Relaxed structures: R-3m CdCN2(11-20) on Pnnm RuP2(010)

2 cells of CdCN2(11-20) on 4 of RuP2(010), with [1-10-1] along [100]; the film is strained by +3.2% and −4.0% in the plane and +1.1% along its normal. The learned potential PET-MAD placed the film on the substrate, for up to three pairs of terminations. DFT then relaxed up to 6 Å on each side of the interface, with the rest of the substrate held and the rest of the film rigid, and the same atoms of each slab alone.

The interface (22 C, 22 Cd, 44 N, 64 P and 32 Ru atoms), relaxed in r2SCAN+rVV10:
184
Lattice="0 5.1046 0 -11.5557 0 0 0 0 56" pbc="T T F"
P -8.667 4.296 7.057
P -5.778 4.296 7.057
P -2.889 4.296 7.057
P 0 4.296 7.057
Ru -10.113 2.588 7.855
Ru -7.224 2.588 7.855
Ru -4.335 2.588 7.855
Ru -1.447 2.588 7.855
P -8.667 0.857 8.509
P -5.778 0.857 8.509
P -2.889 0.857 8.509
P 0 0.857 8.509
P -10.11 3.389 9.948
P -7.221 3.389 9.948
P -4.332 3.389 9.948
P -1.443 3.389 9.948
Ru -11.554 0.003 10.72
Ru -8.665 0.003 10.72
Ru -5.776 0.003 10.72
Ru -2.888 0.003 10.72
P -10.109 1.716 11.436
P -7.22 1.716 11.436
P -4.331 1.716 11.436
P -1.442 1.716 11.436
P -8.667 4.277 12.902
P -5.778 4.277 12.902
P -2.889 4.277 12.902
P 0 4.277 12.902
Ru -10.111 2.552 13.646
Ru -7.222 2.552 13.646
Ru -4.333 2.552 13.646
Ru -1.445 2.552 13.646
P -8.667 0.828 14.391
P -5.778 0.828 14.391
P -2.889 0.828 14.391
P 0 0.828 14.391
P -10.111 3.38 15.848
P -7.222 3.38 15.848
P -4.333 3.38 15.848
P -1.445 3.38 15.848
Ru -8.667 0 16.592
Ru -5.778 0 16.592
Ru -2.889 0 16.592
Ru 0 0 16.592
P -10.111 1.724 17.336
P -7.222 1.724 17.336
P -4.333 1.724 17.336
P -1.445 1.724 17.336
P -8.667 4.277 18.794
P -5.778 4.277 18.794
P -2.889 4.277 18.794
P 0 4.277 18.794
Ru -10.111 2.552 19.538
Ru -7.222 2.552 19.538
Ru -4.333 2.552 19.538
Ru -1.445 2.552 19.538
P -8.667 0.828 20.282
P -5.778 0.828 20.282
P -2.889 0.828 20.282
P 0 0.828 20.282
P -10.111 3.38 21.739
P -7.222 3.38 21.739
P -4.333 3.38 21.739
P -1.445 3.38 21.739
Ru -8.667 0 22.483
Ru -5.778 0 22.483
Ru -2.889 0 22.483
Ru 0 0 22.483
P -10.111 1.724 23.228
P -7.222 1.724 23.228
P -4.333 1.724 23.228
P -1.445 1.724 23.228
P -8.667 4.25 24.674
P -5.769 4.259 24.688
P -2.899 4.267 24.666
P -0.001 4.254 24.676
Ru -10.107 2.537 25.425
Ru -7.218 2.544 25.445
Ru -4.331 2.55 25.419
Ru -1.459 2.554 25.427
P -0.008 0.828 26.149
P -8.666 0.822 26.153
P -5.748 0.822 26.186
P -2.915 0.825 26.157
P -10.107 3.41 27.59
P -4.321 3.374 27.617
P -7.2 3.457 27.607
P -1.489 3.468 27.604
Ru -11.513 0.051 28.265
Ru -8.725 0.056 28.281
Ru -5.726 0.05 28.314
Ru -2.965 0.069 28.329
P -7.19 1.713 28.947
P -1.476 1.715 28.909
P -10.111 1.733 29.012
P -4.314 1.797 29.199
N -1.356 2.253 30.532
N -7.208 2.288 30.598
Cd -3.373 4.14 30.772
C -6.611 3.369 30.916
C -0.929 1.325 31.282
Cd -9.565 2.195 31.332
N -6.052 4.354 31.287
N -0.423 0.513 31.986
N -8.806 0.723 32.916
Cd -6.445 0.871 32.863
N -3.027 3.422 32.947
C -9.332 4.724 32.929
C -3.629 2.333 33.018
N -9.878 3.624 32.975
N -4.231 1.285 33.073
Cd -0.765 3.714 33.085
N -7.054 2.354 34.631
N -0.199 2.169 34.697
C -6.53 3.466 34.69
N -6.013 4.574 34.745
Cd -3.66 4.832 34.714
C -0.764 1.081 34.808
Cd -9.388 2.211 34.772
N -1.312 5.103 34.915
N -8.864 0.783 36.52
Cd -6.534 0.967 36.518
N -4.201 1.151 36.517
C -3.644 2.244 36.517
N -3.086 3.335 36.52
Cd -0.756 3.519 36.518
N -9.979 3.703 36.517
C -9.422 4.796 36.517
C -0.755 0.967 38.303
N -0.197 2.059 38.306
Cd -9.423 2.243 38.304
N -7.09 2.427 38.303
C -6.533 3.52 38.303
N -5.975 4.611 38.306
Cd -3.645 4.795 38.304
N -1.312 4.979 38.303
N -8.864 0.783 40.092
Cd -6.534 0.967 40.09
N -4.201 1.151 40.089
C -3.644 2.244 40.089
N -3.086 3.335 40.092
Cd -0.756 3.519 40.09
N -9.979 3.703 40.089
C -9.422 4.796 40.089
C -0.755 0.967 41.875
N -0.197 2.059 41.878
Cd -9.423 2.243 41.876
N -7.09 2.427 41.875
C -6.533 3.52 41.875
N -5.975 4.611 41.878
Cd -3.645 4.795 41.876
N -1.312 4.979 41.875
N -8.864 0.783 43.664
Cd -6.534 0.967 43.662
N -4.201 1.151 43.661
C -3.644 2.244 43.661
N -3.086 3.335 43.664
Cd -0.756 3.519 43.662
N -9.979 3.703 43.661
C -9.422 4.796 43.661
Cd -9.421 2.245 45.389
Cd -3.644 4.797 45.389
C -0.754 0.969 45.454
N -0.213 2.069 45.461
N -7.072 2.421 45.454
C -6.532 3.522 45.454
N -5.991 4.621 45.461
N -1.294 4.974 45.454
N -8.801 0.753 47.143
N -4.255 1.198 47.129
C -3.639 2.252 47.148
N -3.023 3.305 47.143
N -10.032 3.75 47.129
C -9.417 4.804 47.148
Cd -6.528 0.974 47.354
Cd -0.75 3.527 47.354
Cd -9.413 2.256 48.776
Cd -3.635 4.808 48.776
N -1.491 0.006 49.003
C -0.745 0.982 49.022
N 0.001 1.958 49.007
N -7.269 2.558 49.003
C -6.523 3.534 49.022
N -5.777 4.51 49.007

The strained slab of R-3m CdCN2(11-20) alone (22 C, 22 Cd and 44 N atoms), relaxed in r2SCAN+rVV10:
88
Lattice="0 5.1046 0 -11.5557 0 0 0 0 32" pbc="T T F"
C -0.796 0.931 7.091
N -0.049 1.906 7.116
N -7.322 2.51 7.12
C -6.574 3.484 7.091
N -5.827 4.458 7.116
N -1.544 5.062 7.12
Cd -9.463 2.207 7.267
Cd -3.686 4.76 7.267
Cd -6.574 0.931 8.774
Cd -0.797 3.483 8.774
N -8.886 0.732 8.934
N -4.263 1.129 8.935
C -3.686 2.207 8.933
N -3.108 3.284 8.933
N -10.04 3.681 8.935
C -9.464 4.759 8.933
C -0.797 0.929 10.638
N -0.267 2.036 10.634
N -7.106 2.375 10.635
C -6.575 3.482 10.638
N -6.045 4.588 10.634
N -1.328 4.928 10.635
Cd -9.464 2.205 10.696
Cd -3.686 4.758 10.696
N -8.906 0.745 12.43
Cd -6.576 0.929 12.428
N -4.243 1.113 12.427
C -3.687 2.206 12.427
N -3.128 3.298 12.43
Cd -0.798 3.482 12.428
N -10.021 3.666 12.427
C -9.465 4.758 12.427
C -0.798 0.93 14.213
N -0.239 2.022 14.216
Cd -9.465 2.206 14.214
N -7.132 2.39 14.213
C -6.576 3.482 14.213
N -6.017 4.574 14.216
Cd -3.687 4.758 14.214
N -1.355 4.942 14.213
N -8.906 0.745 16.002
Cd -6.576 0.929 16
N -4.243 1.113 15.999
C -3.687 2.206 15.999
N -3.128 3.298 16.002
Cd -0.798 3.482 16
N -10.021 3.666 15.999
C -9.465 4.758 15.999
C -0.798 0.93 17.785
N -0.239 2.022 17.788
Cd -9.465 2.206 17.786
N -7.132 2.39 17.785
C -6.576 3.482 17.785
N -6.017 4.574 17.788
Cd -3.687 4.758 17.786
N -1.355 4.942 17.785
N -8.906 0.745 19.574
Cd -6.576 0.929 19.572
N -4.243 1.113 19.571
C -3.687 2.206 19.571
N -3.128 3.298 19.574
Cd -0.798 3.482 19.572
N -10.021 3.666 19.571
C -9.465 4.758 19.571
Cd -9.464 2.207 21.299
Cd -3.686 4.76 21.299
C -0.797 0.932 21.363
N -0.255 2.032 21.371
N -7.115 2.384 21.364
C -6.575 3.484 21.363
N -6.033 4.584 21.371
N -1.337 4.936 21.364
N -4.297 1.16 23.039
N -10.075 3.712 23.039
N -8.844 0.716 23.053
C -3.682 2.214 23.058
N -3.066 3.268 23.053
C -9.46 4.766 23.058
Cd -6.571 0.937 23.264
Cd -0.793 3.489 23.264
Cd -9.456 2.219 24.685
Cd -3.678 4.771 24.685
C -0.788 0.944 24.932
N -0.042 1.92 24.917
N -7.311 2.521 24.913
C -6.565 3.496 24.932
N -5.82 4.473 24.917
N -1.533 5.073 24.913
